Relaxed structures from a DFT study of C on O's site next to N on O's site in Ga2O3 (C2/m)

They can include metastable forms and reference structures, such as a clean host or a free molecule. Learned potentials proposed many of the starting structures, and made any amorphous part.

A periodic cell (CGa68NO100, charge +3), relaxed in HSE06:
170
Lattice="-3.3664 -4.563 -11.2802 -1.3865 -12.168 5.6401 -10.8923 6.084 -5.6401" pbc="T T T"
Ga -13.56 -1.523 -15.247
Ga -13.565 1.515 -15.241
O -13.131 -4.531 -13.489
O -13.082 -1.519 -13.492
O -13.101 1.524 -13.479
Ga -10.217 -3.036 -12.936
Ga -10.18 0.009 -12.94
O -9.234 -4.568 -12.635
O -9.211 -1.525 -12.638
Ga -13.468 -6.053 -12.324
Ga -13.459 -3.021 -12.331
Ga -13.359 -0.008 -12.312
O -5.367 -4.482 -11.654
O -11.573 -6.078 -11.64
O -11.553 -3.044 -11.643
O -11.52 -0.002 -11.641
O -7.404 -6.097 -10.969
O -13.639 -7.608 -10.908
O -13.633 -4.547 -10.938
O -7.402 -3.116 -10.869
O -13.588 -1.546 -10.924
Ga -5.443 -6.005 -10.583
Ga -5.529 -2.828 -10.45
Ga -11.72 -10.64 -10.214
Ga -11.748 -7.608 -10.228
Ga -11.737 -4.558 -10.247
Ga -11.686 -1.549 -10.241
Ga -11.691 1.517 -10.24
O -9.809 -7.616 -9.929
O -9.8 -4.545 -9.92
O -9.766 -1.542 -9.895
O -9.793 1.509 -9.893
Ga -8.866 -6.075 -9.779
O -3.736 -6.093 -9.816
Ga -8.798 -9.122 -9.588
Ga -8.776 -3.051 -9.585
Ga -8.793 -0.008 -9.625
O -12.05 -12.158 -9.062
O -12.056 -9.121 -9.067
O -12.048 -6.079 -9.085
O -12.042 -3.056 -9.078
O -5.926 -1.511 -9.123
O -12.044 -0.019 -9.104
O -12.037 3.04 -9.074
O -6.17 -5.278 -8.798
C -6.773 -6.329 -8.186
N -8.043 -6.325 -8.02
O -8.339 -12.147 -7.884
O -8.284 -9.154 -7.828
O -8.297 -3.078 -7.81
O -8.339 0.002 -7.844
Ga -11.532 -0.046 -7.363
Ga -5.497 -10.596 -7.338
Ga -11.571 -9.123 -7.302
Ga -11.588 -6.098 -7.315
Ga -11.569 -3.072 -7.315
Ga -5.488 -1.512 -7.335
Ga -11.536 3.024 -7.33
O -4.532 -9.038 -7.118
Ga -5.502 -7.511 -7.099
O -10.545 -4.596 -7.057
O -4.465 -3.033 -7.096
O -4.481 -12.105 -7.045
O -10.582 -10.639 -7.01
O -10.563 -7.6 -7.043
Ga -5.336 -4.581 -7.044
O -10.567 -1.56 -7.021
O -10.611 1.492 -6.978
O -4.359 -6.084 -6.866
O -10.645 4.576 -6.939
Ga -8.704 -13.641 -6.763
Ga -8.678 -10.657 -6.685
Ga -2.515 -3.037 -6.683
Ga -8.664 -1.5 -6.679
Ga -8.681 1.521 -6.675
Ga -8.69 -7.679 -6.626
Ga -8.716 -4.463 -6.534
O -6.801 -13.623 -6.097
O -6.8 -10.636 -5.999
O -12.912 -9.122 -6.004
O -12.927 -6.093 -6.025
O -6.792 -1.525 -6
O -6.804 1.531 -5.989
O -6.8 -4.572 -5.944
O -6.823 -7.622 -5.81
O -8.845 -12.176 -5.297
O -8.866 -9.134 -5.253
O -8.86 -6.053 -5.319
O -2.69 -4.539 -5.263
O -2.704 -1.531 -5.292
O -8.859 0.013 -5.269
O -8.873 3.052 -5.26
O -8.846 -3.018 -5.232
Ga -6.969 -12.096 -4.602
Ga -13.089 -7.612 -4.618
Ga -6.952 0.018 -4.588
Ga -6.966 3.052 -4.573
Ga -6.979 -9.109 -4.512
Ga -6.978 -6.096 -4.481
Ga -6.942 -3.023 -4.539
O -5.068 -12.183 -4.285
O -5.053 -9.132 -4.284
O -11.181 -7.601 -4.273
O -11.18 -4.551 -4.293
O -5.021 -3.056 -4.279
O -11.199 -1.506 -4.291
O -5.036 -0.002 -4.257
O -5.127 -15.247 -4.235
O -5.042 -6.081 -4.215
O -11.247 1.546 -4.243
Ga -4.088 -13.705 -3.977
Ga -4.076 -10.661 -3.994
Ga -10.21 -9.13 -3.962
Ga -4.047 -7.621 -4.003
Ga -10.205 -6.076 -3.987
Ga -4.02 -4.57 -3.953
Ga -10.22 -3.022 -3.957
Ga -4.04 -1.521 -3.99
Ga -10.208 0.011 -3.98
O -7.322 -10.634 -3.408
O -7.316 -4.55 -3.397
O -7.299 -1.504 -3.433
O -7.292 1.528 -3.429
O -7.361 -7.593 -3.342
O -3.607 -13.705 -2.216
O -3.608 -10.674 -2.225
O -9.789 -9.117 -2.18
O -3.592 -7.645 -2.234
O -9.794 -6.071 -2.199
O -3.59 -4.568 -2.165
O -9.762 -3.015 -2.191
O -3.569 -1.525 -2.204
O -3.607 1.531 -2.211
Ga -6.877 -1.514 -1.66
Ga -6.84 -10.649 -1.635
Ga -6.841 -7.607 -1.594
Ga -6.853 -4.561 -1.621
O -5.865 -12.183 -1.383
O -5.848 -9.13 -1.362
O -12.001 -4.517 -1.353
O -5.868 -3.029 -1.364
O -5.846 -6.074 -1.341
Ga -3.946 -12.182 -1.065
Ga -3.933 -9.161 -1.077
Ga -3.948 -6.153 -1.117
Ga -3.977 -3.049 -1.058
Ga -3.98 0.022 -1.104
Ga -10.079 -7.593 -1.029
Ga -10.082 -4.542 -1.038
O -2.035 -6.149 -0.46
O -2.032 -9.153 -0.392
O -8.211 -4.562 -0.352
O -8.203 -7.592 -0.331
O -1.99 -3.064 -0.302
O -4.097 -10.658 0.342
O -4.088 -7.596 0.329
O -10.27 -6.083 0.379
O -4.024 -4.46 0.446
Ga -2.143 -4.769 0.826
Ga -2.203 -10.664 0.999
Ga -2.213 -7.663 1.018
O -6.428 -9.114 1.369
O -6.423 -6.06 1.36
Ga -5.442 -10.638 1.636
Ga -5.441 -7.588 1.624
O -2.545 -6.088 2.146
O -2.54 -12.169 2.177
O -2.553 -9.147 2.169
Ga -2.021 -12.13 3.911
Ga -2.053 -9.072 3.916

A periodic cell (CGa68NO100, charge +1), relaxed in HSE06:
170
Lattice="-3.3664 -4.563 -11.2802 -1.3865 -12.168 5.6401 -10.8923 6.084 -5.6401" pbc="T T T"
Ga -13.588 -1.498 -15.252
Ga -13.603 1.517 -15.255
O -13.117 -4.548 -13.486
O -13.113 -1.511 -13.484
O -13.102 1.53 -13.49
Ga -10.205 -3.043 -12.941
Ga -10.208 -0.006 -12.942
O -9.214 -4.562 -12.674
O -9.221 -1.525 -12.65
Ga -13.457 -6.068 -12.315
Ga -13.438 -3.031 -12.326
Ga -13.415 0.017 -12.321
O -5.413 -4.55 -11.652
O -11.556 -6.075 -11.647
O -11.549 -3.042 -11.644
O -11.545 -0.007 -11.642
O -7.473 -6.058 -11.081
O -13.608 -7.6 -10.915
O -13.608 -4.56 -10.921
O -7.472 -3.029 -10.924
O -13.604 -1.53 -10.917
Ga -11.737 -10.658 -10.222
Ga -11.733 -7.62 -10.236
Ga -5.657 -5.992 -10.221
Ga -11.717 -4.573 -10.239
Ga -5.574 -2.982 -10.25
Ga -11.697 -1.537 -10.246
Ga -11.695 1.525 -10.234
O -9.827 -7.648 -9.986
O -9.798 -4.576 -9.914
O -9.785 -1.541 -9.888
O -9.79 1.516 -9.9
Ga -8.821 -6.107 -9.777
O -3.75 -6.089 -9.84
Ga -8.831 -9.159 -9.622
Ga -8.79 -3.065 -9.6
Ga -8.805 -0.009 -9.627
O -12.069 -12.176 -9.068
O -12.05 -9.136 -9.068
O -12.045 -6.092 -9.077
O -5.923 -4.442 -9.078
O -12.041 -3.057 -9.076
O -5.923 -1.481 -9.07
O -12.041 -0.014 -9.096
O -12.029 3.038 -9.056
N -6.488 -7.016 -8.617
C -7.702 -6.716 -8.283
O -8.34 -12.211 -7.85
O -8.345 -9.261 -7.861
O -8.367 -3.069 -7.804
O -8.369 0.014 -7.843
Ga -5.456 -13.677 -7.294
Ga -5.477 -10.625 -7.322
Ga -11.557 -9.128 -7.299
Ga -11.572 -6.115 -7.308
Ga -5.442 -4.529 -7.311
Ga -11.573 -3.072 -7.309
Ga -5.447 -1.505 -7.302
Ga -11.555 -0.033 -7.346
Ga -11.602 3.04 -7.273
O -10.532 -7.607 -7.061
Ga -5.423 -7.557 -7.109
O -10.537 -4.601 -7.058
O -4.477 -12.145 -7.031
O -10.603 -10.664 -7
O -4.473 -9.102 -7.045
O -4.453 -3.018 -6.997
O -10.588 -1.55 -7.006
O -10.633 1.508 -6.971
O -10.627 4.561 -6.972
O -4.429 -6.029 -6.949
Ga -8.698 -13.71 -6.686
Ga -8.688 -10.704 -6.677
Ga -8.603 -7.68 -6.699
Ga -2.529 -3.034 -6.692
Ga -8.678 -1.484 -6.689
Ga -8.703 1.534 -6.678
Ga -8.735 -4.416 -6.464
O -6.798 -13.684 -6.003
O -6.789 -10.658 -5.996
O -12.909 -9.119 -6.003
O -12.908 -6.086 -6.012
O -6.825 -4.588 -6.039
O -6.803 -1.519 -6.003
O -6.813 1.524 -5.999
O -6.738 -7.639 -5.815
O -8.849 -12.169 -5.277
O -8.839 -9.123 -5.274
O -8.846 -6.043 -5.326
O -2.684 -4.545 -5.265
O -2.686 -1.517 -5.29
O -8.871 0.018 -5.269
O -8.884 3.042 -5.264
O -8.855 -2.986 -5.205
Ga -6.95 -12.147 -4.595
Ga -13.083 -7.613 -4.59
Ga -6.93 -3.014 -4.558
Ga -6.965 0.016 -4.59
Ga -6.978 3.043 -4.583
Ga -6.961 -9.124 -4.528
Ga -6.951 -6.101 -4.543
O -5.048 -15.197 -4.275
O -5.04 -12.169 -4.267
O -11.164 -7.603 -4.292
O -11.16 -4.55 -4.304
O -5.034 -3.05 -4.282
O -11.201 -1.496 -4.274
O -5.046 -0.004 -4.281
O -5.036 -9.135 -4.244
O -5.033 -6.083 -4.23
O -11.253 1.552 -4.223
Ga -4.053 -13.688 -3.975
Ga -4.05 -10.654 -3.975
Ga -10.188 -9.128 -3.982
Ga -4.045 -7.615 -3.973
Ga -10.191 -6.081 -3.991
Ga -4.033 -4.564 -3.981
Ga -4.044 -1.52 -4.019
Ga -10.215 0.026 -3.973
Ga -10.234 -3.012 -3.932
O -7.306 -10.644 -3.414
O -7.349 -7.594 -3.369
O -7.297 -4.556 -3.442
O -7.298 -1.505 -3.435
O -7.31 1.523 -3.432
O -3.544 -1.537 -2.264
O -3.581 -13.686 -2.207
O -3.584 -10.653 -2.203
O -9.77 -9.123 -2.196
O -3.596 -7.621 -2.201
O -9.765 -6.081 -2.21
O -3.587 -4.566 -2.194
O -9.746 -3.029 -2.183
O -3.589 1.517 -2.226
Ga -6.859 -4.559 -1.653
Ga -6.849 -1.512 -1.661
Ga -6.838 -10.645 -1.64
Ga -6.852 -7.607 -1.614
O -5.841 -12.159 -1.361
O -5.849 -9.124 -1.357
O -5.861 -6.076 -1.36
O -11.994 -4.553 -1.377
O -5.856 -3.041 -1.407
Ga -3.919 -12.171 -1.052
Ga -3.965 -6.11 -1.078
Ga -3.943 -3.028 -1.085
Ga -3.923 -0.003 -1.11
Ga -3.932 -9.143 -1.049
Ga -10.092 -7.6 -1.044
Ga -10.092 -4.565 -1.038
O -2.024 -9.147 -0.371
O -2.04 -6.142 -0.432
O -8.212 -4.583 -0.373
O -8.213 -7.613 -0.345
O -2.045 -3.074 -0.27
O -4.085 -10.652 0.361
O -4.093 -7.611 0.363
O -10.27 -6.096 0.373
O -4.075 -4.551 0.388
Ga -2.168 -4.72 0.836
Ga -2.194 -10.663 1.038
Ga -2.218 -7.648 1.047
O -6.448 -6.113 1.349
O -6.442 -9.136 1.363
Ga -5.445 -10.65 1.642
Ga -5.45 -7.621 1.662
O -2.513 -12.172 2.198
O -2.528 -9.143 2.204
O -2.534 -6.066 2.163
Ga -2.085 -12.162 3.98

A periodic cell (CGa68NO100, charge -1), relaxed in HSE06:
170
Lattice="-3.3664 -4.563 -11.2802 -1.3865 -12.168 5.6401 -10.8923 6.084 -5.6401" pbc="T T T"
Ga -13.558 1.511 -15.264
O -13.111 -4.578 -13.498
O -13.164 -1.564 -13.519
O -13.105 1.519 -13.493
Ga -10.212 -3.043 -12.938
Ga -10.189 0.002 -12.865
O -9.218 -4.564 -12.65
O -9.204 -1.546 -12.643
Ga -13.437 -0.027 -12.356
Ga -13.442 -6.091 -12.326
Ga -13.457 -3.06 -12.33
O -5.405 -4.579 -11.65
O -11.566 -3.092 -11.656
O -11.637 -0.184 -11.718
O -11.552 -6.097 -11.643
O -13.597 -7.622 -10.907
O -7.459 -6.094 -10.909
O -13.614 -4.59 -10.921
O -7.452 -3.076 -10.908
O -13.639 -1.574 -10.922
C -9.729 1.521 -10.561
Ga -11.723 -1.537 -10.256
Ga -11.715 -10.649 -10.206
Ga -11.706 -7.618 -10.206
Ga -5.568 -6.089 -10.239
Ga -11.712 -4.575 -10.241
Ga -5.562 -3.052 -10.242
Ga -11.679 1.521 -10.236
O -9.788 -7.609 -9.91
O -3.657 -6.089 -9.922
O -9.796 -4.582 -9.904
O -9.816 -1.576 -9.899
Ga -8.866 0.019 -9.699
Ga -8.807 -9.13 -9.605
Ga -8.802 -6.092 -9.608
Ga -8.805 -3.059 -9.619
O -5.895 -7.613 -9.077
O -12.048 -6.091 -9.07
O -5.894 -4.572 -9.075
O -12.07 -3.06 -9.081
O -5.862 -1.544 -9.066
O -12.08 -0.022 -9.081
O -12.078 3.065 -9.08
O -12 -12.156 -9.027
O -11.991 -9.141 -9.023
O -8.389 -0.004 -7.893
O -8.399 -12.149 -7.827
O -8.394 -9.145 -7.825
O -8.334 -6.082 -7.837
O -8.34 -3.05 -7.843
Ga -5.479 -10.666 -7.297
Ga -5.43 -7.609 -7.302
Ga -11.588 -6.079 -7.292
Ga -5.444 -4.564 -7.3
Ga -11.595 -3.043 -7.312
Ga -5.435 -1.521 -7.291
Ga -11.599 -0.009 -7.319
Ga -11.599 3.052 -7.319
Ga -11.572 -9.124 -7.221
O -10.599 1.522 -7.098
O -4.464 -12.178 -7.022
O -4.478 -9.153 -7.022
O -10.583 -7.577 -6.999
O -4.451 -6.081 -7.014
O -10.598 -4.555 -7.012
O -4.457 -3.047 -6.995
O -10.609 -1.525 -7.006
O -10.602 4.565 -7.006
Ga -8.676 -13.691 -6.67
Ga -8.669 -7.601 -6.664
Ga -8.683 -4.56 -6.675
Ga -2.545 -3.021 -6.71
Ga -8.687 -1.513 -6.718
Ga -8.68 1.521 -6.738
Ga -8.728 -10.647 -6.613
N -10.727 -10.646 -6.422
O -13.02 -8.939 -6.076
O -6.768 -13.735 -6.018
O -6.813 -10.652 -6.002
O -6.759 -7.563 -6.007
O -12.947 -6.033 -6.015
O -6.781 -4.546 -5.999
O -6.796 -1.511 -6.012
O -6.812 1.527 -6.017
O -8.77 -12.279 -5.255
O -8.765 -9.015 -5.252
O -8.83 -6.048 -5.265
O -2.663 -4.557 -5.281
O -8.841 -3.032 -5.275
O -2.744 -1.464 -5.274
O -8.854 0.005 -5.296
O -8.847 3.049 -5.288
Ga -6.96 -12.178 -4.58
Ga -6.955 -9.106 -4.575
Ga -13.105 -7.591 -4.613
Ga -6.934 -6.066 -4.594
Ga -6.949 -3.033 -4.596
Ga -6.97 0.01 -4.604
Ga -6.965 3.054 -4.577
O -5.036 -15.225 -4.286
O -5.05 -12.16 -4.298
O -5.05 -9.124 -4.269
O -11.196 -7.55 -4.256
O -5.018 -6.058 -4.264
O -11.179 -4.55 -4.266
O -5.031 -3.037 -4.264
O -11.183 -1.525 -4.273
O -5.063 0.015 -4.26
O -11.185 1.503 -4.325
Ga -10.249 -9.147 -4.057
Ga -4.078 -13.686 -4.001
Ga -4.063 -10.644 -3.985
Ga -4.063 -7.601 -3.979
Ga -10.182 -6.069 -3.976
Ga -4.01 -4.546 -3.988
Ga -10.184 -3.038 -3.981
Ga -4.064 -1.502 -3.976
Ga -10.193 -0.007 -3.993
Ga -10.209 3.026 -4.013
O -7.285 -10.641 -3.433
O -7.248 -7.57 -3.418
O -7.284 -4.548 -3.427
O -7.294 -1.513 -3.438
O -7.308 1.526 -3.437
O -9.77 -9.123 -2.251
O -3.659 -13.655 -2.23
O -3.619 -10.636 -2.208
O -3.619 -7.6 -2.199
O -9.714 -6.08 -2.197
O -3.599 -4.554 -2.198
O -9.731 -3.047 -2.202
O -3.608 -1.513 -2.199
O -3.595 1.521 -2.204
Ga -6.845 -10.635 -1.66
Ga -6.838 -4.552 -1.651
Ga -6.843 -1.516 -1.659
Ga -6.832 -7.59 -1.641
O -5.864 -12.152 -1.361
O -5.857 -9.117 -1.36
O -11.97 -4.578 -1.381
O -5.85 -3.033 -1.366
O -5.852 -6.068 -1.333
Ga -10.069 -7.617 -1.072
Ga -3.948 -12.156 -1.044
Ga -3.943 -9.122 -1.042
Ga -3.936 -6.078 -1.045
Ga -10.062 -4.569 -1.036
Ga -3.936 -3.035 -1.044
Ga -3.936 0.005 -1.041
O -2.047 -9.114 -0.372
O -8.185 -7.608 -0.353
O -2.046 -6.085 -0.371
O -2.041 -3.046 -0.369
O -8.176 -4.563 -0.344
O -4.106 -10.624 0.365
O -4.103 -7.599 0.372
O -10.221 -6.088 0.377
O -4.098 -4.563 0.374
Ga -2.204 -10.643 1.037
Ga -2.205 -7.608 1.04
Ga -2.209 -4.57 1.042
O -6.435 -9.125 1.368
O -6.438 -6.087 1.419
Ga -5.445 -10.642 1.664
Ga -5.443 -7.609 1.673
O -2.558 -12.153 2.201
O -2.544 -9.125 2.2
O -2.546 -6.092 2.2
Ga -2.085 -12.171 3.969
Ga -2.071 -9.144 3.971

A periodic cell (CGa68NO100, charge +3), relaxed in DD-r2SCAN (26.5% exact exchange):
170
Lattice="-3.3153 -4.5262 -11.2031 -1.3831 -12.0698 5.6015 -10.7797 6.0349 -5.6015" pbc="T T T"
Ga -13.397 -1.515 -15.135
Ga -13.402 1.498 -15.128
O -12.973 -4.499 -13.392
O -12.925 -1.51 -13.391
O -12.946 1.509 -13.378
Ga -10.103 -3.016 -12.842
Ga -10.065 0.005 -12.847
O -9.122 -4.535 -12.545
O -9.099 -1.517 -12.549
Ga -13.317 -6.01 -12.235
Ga -13.308 -3.001 -12.241
Ga -13.209 -0.011 -12.22
O -11.441 -6.032 -11.552
O -5.296 -4.448 -11.563
O -11.422 -3.022 -11.555
O -11.387 -0.004 -11.551
O -7.317 -6.051 -10.88
O -13.489 -4.513 -10.862
O -13.495 -7.549 -10.833
O -7.317 -3.091 -10.794
O -13.443 -1.534 -10.846
Ga -5.376 -5.959 -10.495
Ga -5.461 -2.813 -10.365
Ga -11.624 -7.55 -10.155
Ga -11.614 -4.522 -10.171
Ga -11.562 -1.537 -10.165
Ga -11.565 1.503 -10.164
Ga -11.594 -10.558 -10.142
O -9.705 -7.559 -9.852
O -9.698 -4.505 -9.848
O -9.662 -1.528 -9.821
O -9.685 1.495 -9.817
Ga -8.775 -6.027 -9.712
O -3.683 -6.049 -9.737
Ga -8.688 -0.008 -9.553
Ga -8.697 -9.052 -9.517
Ga -8.676 -3.025 -9.517
O -5.861 -1.503 -9.052
O -11.929 -12.064 -8.994
O -11.937 -9.052 -9
O -11.928 -6.033 -9.018
O -11.923 -3.031 -9.009
O -11.925 -0.019 -9.035
O -11.916 3.013 -9.005
O -6.094 -5.211 -8.731
C -6.702 -6.269 -8.137
N -7.964 -6.245 -7.949
O -8.238 -12.049 -7.823
O -8.183 -9.076 -7.771
O -8.195 -3.053 -7.757
O -8.238 -0.002 -7.785
Ga -5.436 -10.516 -7.281
Ga -11.473 -6.051 -7.261
Ga -11.452 -3.051 -7.259
Ga -5.426 -1.499 -7.277
Ga -11.417 -0.05 -7.306
Ga -11.424 2.996 -7.271
Ga -11.457 -9.053 -7.247
O -4.47 -8.971 -7.066
Ga -5.434 -7.457 -7.055
O -4.424 -12.012 -6.992
O -10.467 -10.555 -6.961
O -10.452 -7.541 -6.993
O -10.432 -4.562 -7.007
Ga -5.27 -4.54 -6.997
O -4.404 -3.004 -7.038
O -10.453 -1.551 -6.971
O -10.497 1.477 -6.927
O -10.533 4.535 -6.887
O -4.306 -6.038 -6.822
Ga -8.607 -13.534 -6.708
Ga -8.582 -10.571 -6.633
Ga -8.598 -7.615 -6.572
Ga -2.478 -3.013 -6.629
Ga -8.569 -1.494 -6.627
Ga -8.586 1.505 -6.624
Ga -8.613 -4.44 -6.503
O -6.723 -13.516 -6.041
O -12.777 -9.051 -5.952
O -12.793 -6.046 -5.973
O -6.722 -10.55 -5.948
O -6.719 -4.538 -5.9
O -6.713 -1.516 -5.949
O -6.726 1.516 -5.94
O -6.743 -7.561 -5.775
O -8.754 -12.08 -5.258
O -8.767 -6.01 -5.279
O -2.671 -1.52 -5.251
O -8.774 -9.062 -5.216
O -2.659 -4.506 -5.225
O -8.754 -3.001 -5.202
O -8.767 0.009 -5.232
O -8.781 3.024 -5.223
Ga -6.896 -12.003 -4.565
Ga -12.959 -7.553 -4.579
Ga -6.879 0.014 -4.552
Ga -6.905 -9.039 -4.481
Ga -6.903 -6.047 -4.452
Ga -6.872 -3.002 -4.507
Ga -6.893 3.024 -4.538
O -11.068 -4.518 -4.256
O -11.085 -1.497 -4.254
O -5.071 -15.129 -4.194
O -5.015 -12.089 -4.246
O -4.999 -9.06 -4.247
O -11.069 -7.542 -4.235
O -4.988 -6.034 -4.18
O -4.969 -3.034 -4.237
O -4.982 -0.006 -4.217
O -11.131 1.531 -4.204
Ga -4.026 -10.578 -3.96
Ga -3.997 -7.562 -3.968
Ga -10.094 -6.029 -3.955
Ga -3.989 -1.512 -3.954
Ga -4.037 -13.598 -3.942
Ga -10.101 -9.058 -3.929
Ga -3.969 -4.536 -3.918
Ga -10.106 -3.001 -3.929
Ga -10.097 0.007 -3.947
O -7.254 -10.552 -3.38
O -7.249 -4.516 -3.37
O -7.233 -1.496 -3.405
O -7.226 1.512 -3.4
O -7.29 -7.535 -3.32
O -3.558 -13.595 -2.195
O -3.56 -10.589 -2.204
O -9.684 -9.046 -2.16
O -3.547 -7.584 -2.212
O -9.69 -6.026 -2.179
O -9.657 -2.995 -2.173
O -3.522 -1.515 -2.179
O -3.559 1.518 -2.19
O -3.543 -4.533 -2.143
Ga -6.776 -10.563 -1.619
Ga -6.777 -7.546 -1.582
Ga -6.791 -4.525 -1.607
Ga -6.815 -1.505 -1.646
O -5.804 -12.083 -1.369
O -5.788 -9.056 -1.35
O -5.786 -6.025 -1.33
O -11.885 -4.484 -1.338
O -5.807 -3.006 -1.349
Ga -3.892 -9.088 -1.063
Ga -3.906 -6.104 -1.1
Ga -3.935 0.021 -1.089
Ga -3.904 -12.085 -1.05
Ga -9.982 -7.535 -1.016
Ga -9.984 -4.51 -1.027
Ga -3.933 -3.027 -1.042
O -2.01 -9.081 -0.379
O -2.012 -6.103 -0.444
O -8.122 -7.534 -0.323
O -8.131 -4.529 -0.342
O -1.971 -3.042 -0.288
O -4.061 -10.574 0.342
O -4.052 -7.537 0.331
O -10.176 -6.038 0.378
O -3.991 -4.43 0.446
Ga -2.124 -4.73 0.83
Ga -2.185 -10.581 1
Ga -2.194 -7.604 1.016
O -6.372 -9.044 1.369
O -6.369 -6.016 1.36
Ga -5.387 -10.555 1.632
Ga -5.387 -7.53 1.62
O -2.53 -6.041 2.139
O -2.528 -12.074 2.17
O -2.54 -9.076 2.161
Ga -2.017 -12.036 3.893
Ga -2.046 -9.002 3.897

A periodic cell (CGa68NO100, charge +1), relaxed in DD-r2SCAN (26.5% exact exchange):
170
Lattice="-3.3153 -4.5262 -11.2031 -1.3831 -12.0698 5.6015 -10.7797 6.0349 -5.6015" pbc="T T T"
Ga -13.442 1.505 -15.151
Ga -13.425 -1.484 -15.147
O -12.958 -4.512 -13.395
O -12.955 -1.499 -13.392
O -12.946 1.517 -13.398
Ga -10.091 -3.018 -12.854
Ga -10.093 -0.006 -12.854
O -9.102 -4.525 -12.593
O -9.108 -1.512 -12.568
Ga -13.305 -6.02 -12.233
Ga -13.286 -3.008 -12.241
Ga -13.263 0.017 -12.235
O -11.423 -6.026 -11.566
O -5.338 -4.512 -11.57
O -11.417 -3.016 -11.562
O -11.412 -0.006 -11.558
O -7.387 -6.006 -11.006
O -13.462 -4.523 -10.851
O -7.384 -3.006 -10.855
O -13.463 -7.539 -10.846
O -13.458 -1.517 -10.846
Ga -11.61 -10.571 -10.155
Ga -11.606 -7.558 -10.169
Ga -5.585 -5.945 -10.155
Ga -11.592 -4.534 -10.171
Ga -5.504 -2.959 -10.182
Ga -11.571 -1.523 -10.176
Ga -11.567 1.513 -10.164
O -9.718 -7.583 -9.916
O -9.693 -4.532 -9.851
O -3.696 -6.04 -9.771
O -9.678 -1.527 -9.819
O -9.682 1.504 -9.83
Ga -8.723 -6.051 -9.714
Ga -8.727 -9.082 -9.556
Ga -8.7 -0.009 -9.56
Ga -8.685 -3.037 -9.538
O -11.946 -12.076 -9.007
O -11.926 -9.06 -9.007
O -11.923 -6.042 -9.016
O -5.854 -4.407 -9.017
O -11.921 -3.03 -9.014
O -5.859 -1.471 -9.008
O -11.92 -0.013 -9.032
O -11.906 3.015 -8.994
N -6.407 -6.973 -8.57
C -7.613 -6.653 -8.225
O -8.239 -12.11 -7.797
O -8.249 -9.184 -7.805
O -8.266 -3.045 -7.755
O -8.269 0.013 -7.789
Ga -5.416 -10.541 -7.27
Ga -11.439 -9.053 -7.25
Ga -11.456 -6.066 -7.26
Ga -5.378 -4.494 -7.263
Ga -11.457 -3.048 -7.261
Ga -5.386 -1.494 -7.253
Ga -11.439 -0.032 -7.293
Ga -5.395 -13.567 -7.246
Ga -11.486 3.016 -7.223
Ga -5.356 -7.502 -7.065
O -4.419 -12.048 -6.986
O -10.489 -10.578 -6.955
O -4.411 -9.034 -6.994
O -10.418 -7.545 -7.015
O -10.424 -4.565 -7.015
O -4.394 -2.994 -6.952
O -10.474 -1.538 -6.961
O -4.371 -5.982 -6.904
O -10.519 1.496 -6.925
O -10.512 4.524 -6.928
Ga -8.601 -13.598 -6.641
Ga -8.593 -10.616 -6.629
Ga -8.509 -7.618 -6.648
Ga -2.49 -3.01 -6.646
Ga -8.583 -1.474 -6.643
Ga -8.608 1.521 -6.633
Ga -8.638 -4.386 -6.431
O -6.72 -13.573 -5.959
O -12.773 -9.045 -5.959
O -12.772 -6.036 -5.968
O -6.746 -4.555 -5.999
O -6.725 -1.508 -5.96
O -6.735 1.512 -5.955
O -6.711 -10.572 -5.95
O -6.66 -7.58 -5.78
O -8.753 -5.999 -5.296
O -2.652 -1.505 -5.257
O -8.758 -12.071 -5.245
O -8.749 -9.051 -5.241
O -2.65 -4.507 -5.232
O -8.763 -2.965 -5.179
O -8.78 0.017 -5.237
O -8.792 3.017 -5.232
Ga -6.877 -12.051 -4.563
Ga -12.952 -7.551 -4.56
Ga -6.892 0.016 -4.56
Ga -6.904 3.019 -4.554
Ga -6.887 -9.053 -4.499
Ga -6.877 -6.053 -4.517
Ga -6.859 -2.991 -4.531
O -11.052 -7.542 -4.261
O -11.046 -4.514 -4.275
O -4.98 -3.026 -4.251
O -4.993 -0.003 -4.25
O -4.993 -15.074 -4.244
O -4.986 -12.071 -4.235
O -4.982 -9.061 -4.21
O -4.978 -6.033 -4.199
O -11.088 -1.483 -4.243
O -11.139 1.541 -4.19
Ga -10.08 -9.054 -3.954
Ga -10.079 -6.033 -3.966
Ga -3.982 -4.527 -3.952
Ga -3.994 -1.508 -3.992
Ga -4.001 -13.577 -3.948
Ga -3.999 -10.568 -3.947
Ga -3.994 -7.553 -3.945
Ga -10.123 -2.987 -3.909
Ga -10.105 0.027 -3.945
O -7.238 -10.56 -3.39
O -7.23 -4.52 -3.422
O -7.231 -1.493 -3.413
O -7.242 1.512 -3.409
O -7.279 -7.533 -3.349
O -3.534 -13.575 -2.193
O -3.536 -10.567 -2.189
O -9.665 -9.05 -2.181
O -3.548 -7.558 -2.186
O -9.66 -6.032 -2.197
O -3.539 -4.528 -2.178
O -9.64 -3.005 -2.171
O -3.498 -1.524 -2.248
O -3.541 1.507 -2.212
Ga -6.786 -1.5 -1.653
Ga -6.775 -10.56 -1.629
Ga -6.787 -7.545 -1.605
Ga -6.796 -4.523 -1.646
O -5.78 -12.062 -1.355
O -5.788 -9.05 -1.351
O -5.8 -6.026 -1.355
O -11.875 -4.516 -1.372
O -5.796 -3.017 -1.401
Ga -3.921 -6.059 -1.068
Ga -3.902 -3.002 -1.076
Ga -3.882 -0.001 -1.102
Ga -3.877 -12.073 -1.044
Ga -3.89 -9.069 -1.041
Ga -9.992 -7.539 -1.038
Ga -9.992 -4.528 -1.033
O -2.001 -9.072 -0.365
O -2.017 -6.089 -0.42
O -8.13 -4.546 -0.369
O -8.131 -7.551 -0.342
O -2.024 -3.044 -0.265
O -4.048 -10.565 0.355
O -4.057 -7.548 0.358
O -10.175 -6.046 0.366
O -4.039 -4.512 0.383
Ga -2.152 -4.674 0.841
Ga -2.174 -10.575 1.03
Ga -2.199 -7.583 1.038
O -6.391 -6.062 1.342
O -6.385 -9.061 1.355
Ga -5.391 -10.563 1.63
Ga -5.396 -7.558 1.651
O -2.499 -12.073 2.182
O -2.513 -9.068 2.187
O -2.521 -6.016 2.152
Ga -2.076 -12.063 3.951
